Relaxed structures: P21/c NdCuS2(110) on P-4m2 Ga2AsP(100) [zincblende (110)]

1 cell of NdCuS2(110) on 3 of Ga2AsP(100), with [001] along [011]; the film is strained by +4.1% and −4.7% in the plane and +0.4% along its normal. The learned potential PET-MAD placed the film on the substrate, for up to three pairs of terminations. DFT then relaxed up to 6 Å on each side of the interface, with the rest of the substrate held and the rest of the film rigid, and the same atoms of each slab alone.

The interface (18 As, 20 Cu, 36 Ga, 20 Nd, 18 P and 40 S atoms), relaxed in r2SCAN+rVV10:
152
Lattice="3.9122 5.5611 0 -7.8245 5.5611 0 0 0 61.44" pbc="T T F"
As 0 0.17 6.779
As -3.912 5.731 6.779
As 0 5.731 6.779
Ga -5.869 4.547 7.515
Ga -1.956 4.547 7.515
Ga 1.956 4.547 7.515
Ga 0.007 1.435 8.901
Ga -3.906 6.996 8.901
Ga 0.007 6.996 8.901
P -1.951 2.784 9.048
P -5.863 8.345 9.048
P -1.951 8.345 9.048
As 0.004 0.038 10.941
As -3.908 5.599 10.941
As 0.004 5.599 10.941
Ga -1.952 4.15 10.999
Ga 1.96 4.15 10.999
Ga -1.952 9.711 10.999
Ga 0 1.439 12.926
P -1.956 2.781 12.926
P 1.956 2.781 12.926
Ga -3.912 7 12.926
Ga 0 7 12.926
P -1.956 8.342 12.926
As 0 0 14.882
Ga -1.956 4.122 14.882
Ga 1.956 4.122 14.882
As -3.912 5.561 14.882
As 0 5.561 14.882
Ga -1.956 9.683 14.882
Ga 0 1.439 16.838
P -1.956 2.781 16.838
P 1.956 2.781 16.838
Ga -3.912 7 16.838
Ga 0 7 16.838
P -1.956 8.342 16.838
As 0 0 18.794
Ga -1.956 4.122 18.794
Ga 1.956 4.122 18.794
As -3.912 5.561 18.794
As 0 5.561 18.794
Ga -1.956 9.683 18.794
Ga 0 1.439 20.751
P -1.956 2.781 20.751
P 1.956 2.781 20.751
Ga -3.912 7 20.751
Ga 0 7 20.751
P -1.956 8.342 20.751
As 0 0 22.707
Ga -1.956 4.122 22.707
Ga 1.956 4.122 22.707
As -3.912 5.561 22.707
As 0 5.561 22.707
Ga -1.956 9.683 22.707
Ga 0 1.439 24.673
P -1.957 2.781 24.651
Ga -3.918 6.996 24.66
Ga -0.006 7.005 24.667
P -5.865 8.344 24.656
P -1.972 8.354 24.693
Ga -1.928 4.079 26.637
Ga 1.943 4.153 26.589
As -3.919 5.484 26.605
As -0.007 5.566 26.614
As -0.011 0.024 26.694
Ga -1.994 9.658 26.707
Ga -3.899 7.248 28.196
Ga -0.086 1.831 28.324
Ga 0.067 7.123 28.469
P 1.975 2.883 28.591
P -2.008 3.029 28.722
P -1.948 8.37 28.71
S 0.215 6.087 30.567
Nd 2.286 4.122 31.311
S -0.273 2.473 31.845
Cu -0.981 4.58 31.752
S -6.757 4.801 31.783
Nd -1.879 7.774 31.785
Cu -2.415 1.834 31.915
S -4.57 7.301 32.133
Cu -0.092 0.537 33.273
S -1.978 5.597 33.515
S -3.687 2.692 33.59
S 1.811 4.961 33.881
Nd -4.84 5.217 33.959
Cu -5.149 8.391 34.1
Nd -0.922 3.242 34.547
S -6.729 6.916 35.167
S -2.957 8.786 35.295
Nd -0.911 6.903 35.864
Cu -4.584 7.321 36.353
Nd 2.925 4.958 36.452
S -3.651 5.226 36.614
S -2.138 1.962 36.722
S 0.095 4.55 36.922
Cu -5.681 4.065 37.139
Cu -3.296 3.328 38.09
S -5.163 8.404 38.304
S -6.842 5.429 38.507
S -1.415 7.728 38.606
Nd -0.169 2.434 38.772
Cu -0.482 5.636 38.872
Nd -4.099 6.088 39.337
S -2.1 4.185 39.926
S 1.651 6.093 40.11
Nd -4.179 9.748 40.698
Cu 0.036 4.643 41.163
Nd -0.28 7.841 41.262
S 0.969 2.548 41.424
S -5.343 4.846 41.532
S -3.11 7.434 41.732
Cu -1.061 1.387 41.949
Cu -6.501 6.211 42.9
S -0.544 5.727 43.113
S -2.223 2.752 43.317
S 3.204 5.05 43.416
Nd -3.374 5.318 43.582
Cu -3.687 8.519 43.682
Nd 0.521 3.411 44.147
S -5.305 7.068 44.736
S -1.554 8.976 44.92
Nd 0.441 7.071 45.508
Cu -3.169 7.527 45.973
Nd -3.485 10.725 46.072
S -2.236 5.432 46.233
S -0.723 2.168 46.342
S 1.51 4.756 46.542
Cu -4.266 4.271 46.759
Cu -1.881 3.533 47.709
S -3.748 8.61 47.923
S -5.428 5.635 48.127
S 0 7.934 48.226
Nd 1.246 2.64 48.392
Cu 0.932 5.841 48.492
Nd -2.744 6.238 48.999
S -0.686 4.365 49.577
S -0.873 0.622 49.785
Nd -2.679 9.937 50.361
Cu 1.44 4.739 50.845
Nd -2.721 2.353 50.975
S -5.561 8.146 51.059
S -3.88 4.905 51.346
S -1.664 7.537 51.377
Cu 0.306 1.434 51.768
S 0.959 5.796 52.854
Cu -5.088 5.745 53.081
Cu -2.874 8.382 53.078
S -3.296 10.582 53.148
Nd -1.797 5.446 53.151
S -0.821 2.807 53.264
Nd 1.955 3.354 53.631
S -3.847 6.96 54.499

The strained slab of P21/c NdCuS2(110) alone (20 Cu, 20 Nd and 40 S atoms), relaxed in r2SCAN+rVV10:
80
Lattice="3.9122 5.5611 0 -7.8245 5.5611 0 0 0 38.4" pbc="T T F"
S 0.183 6.161 7.257
Nd 2.195 4.146 8.11
S -2.838 10.271 8.475
S -0.317 2.544 8.581
Cu -0.812 4.718 8.644
Nd -1.832 7.662 8.643
Cu -2.432 1.792 8.659
S -4.587 7.293 8.869
Cu -0.057 0.56 9.916
S -3.669 2.668 10.39
S -1.994 5.566 10.364
S 1.868 4.94 10.633
Nd -4.858 5.194 10.693
Cu -5.098 8.365 10.859
Nd -0.931 3.192 11.325
S -6.728 6.886 11.892
S -2.959 8.762 12.063
Nd -0.916 6.883 12.664
Cu -4.588 7.286 13.133
Nd 2.921 4.923 13.233
S -3.655 5.191 13.394
S -2.142 1.928 13.503
S 0.091 4.516 13.703
Cu -1.773 9.592 13.919
Cu -3.3 3.293 14.87
S -5.167 8.37 15.084
S -6.847 5.395 15.287
S -1.419 7.693 15.386
Nd -0.173 2.4 15.553
Cu -0.487 5.601 15.652
Nd -4.103 6.054 16.117
S -2.104 4.15 16.706
S 1.647 6.059 16.89
Nd -4.183 9.714 17.479
Cu 0.032 4.609 17.943
Nd -0.284 7.807 18.043
S 0.964 2.514 18.204
S -5.347 4.811 18.312
S -3.114 7.399 18.512
Cu -1.065 1.353 18.729
Cu -6.505 6.177 19.68
S -0.548 5.692 19.894
S -2.227 2.717 20.097
S 3.2 5.016 20.196
Nd -3.378 5.284 20.362
Cu -3.692 8.485 20.462
Nd 0.516 3.376 20.927
S -5.309 7.034 21.516
S -1.558 8.942 21.7
Nd 0.436 7.036 22.288
Cu -3.173 7.492 22.753
Nd -3.489 10.691 22.852
S -2.24 5.397 23.014
S -0.727 2.134 23.122
S 1.506 4.721 23.322
Cu -4.27 4.237 23.539
Cu -1.886 3.499 24.49
S -3.753 8.576 24.703
S -5.432 5.601 24.907
S -0.005 7.899 25.006
Nd 1.242 2.606 25.172
Cu 0.928 5.807 25.272
Nd -2.748 6.204 25.779
S -0.69 4.33 26.357
S 3.035 6.149 26.566
Nd -2.683 9.902 27.141
Cu 1.436 4.704 27.625
Nd -2.725 2.319 27.755
S -5.565 8.112 27.839
S -3.884 4.87 28.126
S -1.669 7.503 28.158
Cu 0.301 1.399 28.549
S 0.955 5.761 29.634
Nd -1.801 5.411 29.931
Cu -5.092 5.71 29.861
Cu -2.878 8.347 29.858
S -3.301 10.548 29.928
S -0.825 2.773 30.044
Nd 1.951 3.32 30.412
S -3.852 6.926 31.28

The interface (18 As, 20 Cu, 36 Ga, 20 Nd, 18 P and 40 S atoms), relaxed in r2SCAN+rVV10:
152
Lattice="3.9122 5.5611 0 -7.8245 5.5611 0 0 0 61.44" pbc="T T F"
P -1.956 2.947 6.777
P 1.956 2.947 6.777
P -1.956 8.508 6.777
Ga -0.001 1.808 7.318
Ga -3.914 7.369 7.318
Ga -0.001 7.369 7.318
Ga -1.951 4.116 8.845
Ga 1.961 4.116 8.845
Ga -1.951 9.678 8.845
As -3.907 5.553 8.889
As 0.005 5.552 8.889
As -3.907 11.114 8.889
P -1.955 2.796 10.845
P 1.958 2.796 10.845
P -1.955 8.357 10.845
Ga 0.002 1.443 10.859
Ga -3.91 7.005 10.859
Ga 0.002 7.005 10.859
As 0 0 12.806
Ga -1.956 4.122 12.806
Ga 1.956 4.122 12.806
As -3.912 5.561 12.806
As 0 5.561 12.806
Ga -1.956 9.683 12.806
Ga 0 1.439 14.763
P -1.956 2.781 14.763
P 1.956 2.781 14.763
Ga -3.912 7 14.763
Ga 0 7 14.763
P -1.956 8.342 14.763
As 0 0 16.719
Ga -1.956 4.122 16.719
Ga 1.956 4.122 16.719
As -3.912 5.561 16.719
As 0 5.561 16.719
Ga -1.956 9.683 16.719
Ga 0 1.439 18.675
P -1.956 2.781 18.675
P 1.956 2.781 18.675
Ga -3.912 7 18.675
Ga 0 7 18.675
P -1.956 8.342 18.675
As 0 0 20.631
Ga -1.956 4.122 20.631
Ga 1.956 4.122 20.631
As -3.912 5.561 20.631
As 0 5.561 20.631
Ga -1.956 9.683 20.631
Ga 0 1.439 22.587
P -1.956 2.781 22.587
P 1.956 2.781 22.587
Ga -3.912 7 22.587
Ga 0 7 22.587
P -1.956 8.342 22.587
Ga -1.958 4.132 24.545
Ga 1.949 4.141 24.517
Ga -1.96 9.693 24.514
As -0.001 0.016 24.558
As -3.922 5.585 24.593
As -0.004 5.581 24.56
P -1.957 8.277 26.441
Ga -0.022 1.461 26.533
P -1.961 2.795 26.495
P 1.935 2.803 26.501
Ga -3.945 6.992 26.622
Ga 0.029 6.959 26.586
Ga -5.842 4.432 27.973
Ga 1.851 4.545 28.064
Ga -1.903 4.284 28.33
As 0.009 0.077 28.564
As -3.912 5.632 28.679
As -0.045 5.813 28.733
S -1.796 3.3 30.508
Nd 0.274 1.341 31.348
Nd -3.887 4.975 31.805
Cu 0.954 7.377 31.76
S -4.844 7.568 31.799
Cu -0.518 4.628 31.854
S 1.636 5.257 31.881
S -2.667 10.081 32.164
Cu 1.83 3.306 33.293
S -0.062 8.367 33.528
S -1.771 5.458 33.577
S -0.188 2.186 33.902
Nd -2.927 7.986 33.973
Cu -7.159 5.608 34.125
Nd 0.984 6.01 34.559
S -4.816 9.687 35.187
S -4.951 5.994 35.311
Nd -2.9 4.115 35.874
Cu -2.668 10.091 36.368
Nd 0.928 2.167 36.467
S -1.735 7.996 36.629
S -0.222 4.732 36.737
S -1.901 1.759 36.937
Cu -3.765 6.835 37.154
Cu -1.38 6.098 38.105
S -7.16 5.613 38.319
S -4.927 8.199 38.522
S -3.412 4.936 38.621
Nd 1.747 5.205 38.787
Cu -2.479 2.844 38.887
Nd -2.183 8.858 39.352
S -0.185 6.955 39.941
S -0.346 3.302 40.125
Nd -6.175 6.957 40.713
Cu -1.961 1.852 41.178
Nd -2.277 5.05 41.277
S 2.884 5.318 41.439
S -3.427 7.616 41.547
S -5.106 4.642 41.747
Cu 0.854 4.157 41.964
Cu -4.585 8.981 42.914
S -2.54 2.936 43.128
S -0.307 5.522 43.332
S 1.208 2.259 43.431
Nd -1.458 8.088 43.597
Cu -5.684 5.728 43.697
Nd 2.436 6.181 44.162
S -3.389 9.838 44.751
S -3.551 6.185 44.934
Nd -1.556 4.279 45.523
Cu -5.166 4.736 45.988
Nd -5.482 7.934 46.087
S -0.321 8.202 46.248
S 1.192 4.938 46.357
S -0.487 1.965 46.557
Cu -2.35 7.041 46.774
Cu 0.034 6.303 47.724
S -5.745 5.819 47.938
S -3.512 8.405 48.142
S -1.997 5.142 48.241
Nd 3.161 5.41 48.407
Cu -1.064 3.05 48.507
Nd -4.74 3.447 49.014
S 1.23 7.135 49.592
S 1.043 3.392 49.8
Nd -4.676 7.146 50.376
Cu -0.556 1.948 50.86
Nd -0.805 5.123 50.99
S -3.645 10.916 51.074
S -3.661 4.746 51.392
S -1.964 7.674 51.361
Cu 2.221 4.204 51.783
S -1.037 3.005 52.869
Cu -4.87 5.59 53.093
Cu -3.172 8.515 53.096
S -5.293 7.791 53.163
Nd 0.119 8.216 53.166
S 1.095 5.577 53.279
Nd -0.042 0.563 53.646
S -5.844 4.169 54.514
